Relaxed surfaces of InGaTe2 (Pnnm)

Miller indices refer to the conventional cell with roughly a = 7.2 Å, b = 18.7 Å, c = 4.2 Å. A slab's termination, or an adsorbate's site, needn't be the most stable one. Unless it was free, the lattice is the bulk crystal's, which may come from another functional.

A (010) slab (4 Ga, 4 In and 8 Te atoms), relaxed in r2SCAN:
16
Lattice="4.2008 0 0 0 7.3075 0 0 0 28.666" pbc="T T F"
Te 0 2.494 7.172
Te 2.1 6.044 7.2
Ga 0 4.859 8.396
In 2.1 1.231 8.611
In 0 4.885 11.014
Ga 2.1 1.205 11.229
Te 0 2.39 12.43
Te 2.1 6.149 12.458
Te 2.1 1.159 16.208
Te 0 4.918 16.236
Ga 2.1 6.102 17.437
In 0 2.422 17.652
In 2.1 6.076 20.055
Ga 0 2.449 20.27
Te 2.1 1.264 21.466
Te 0 4.813 21.494
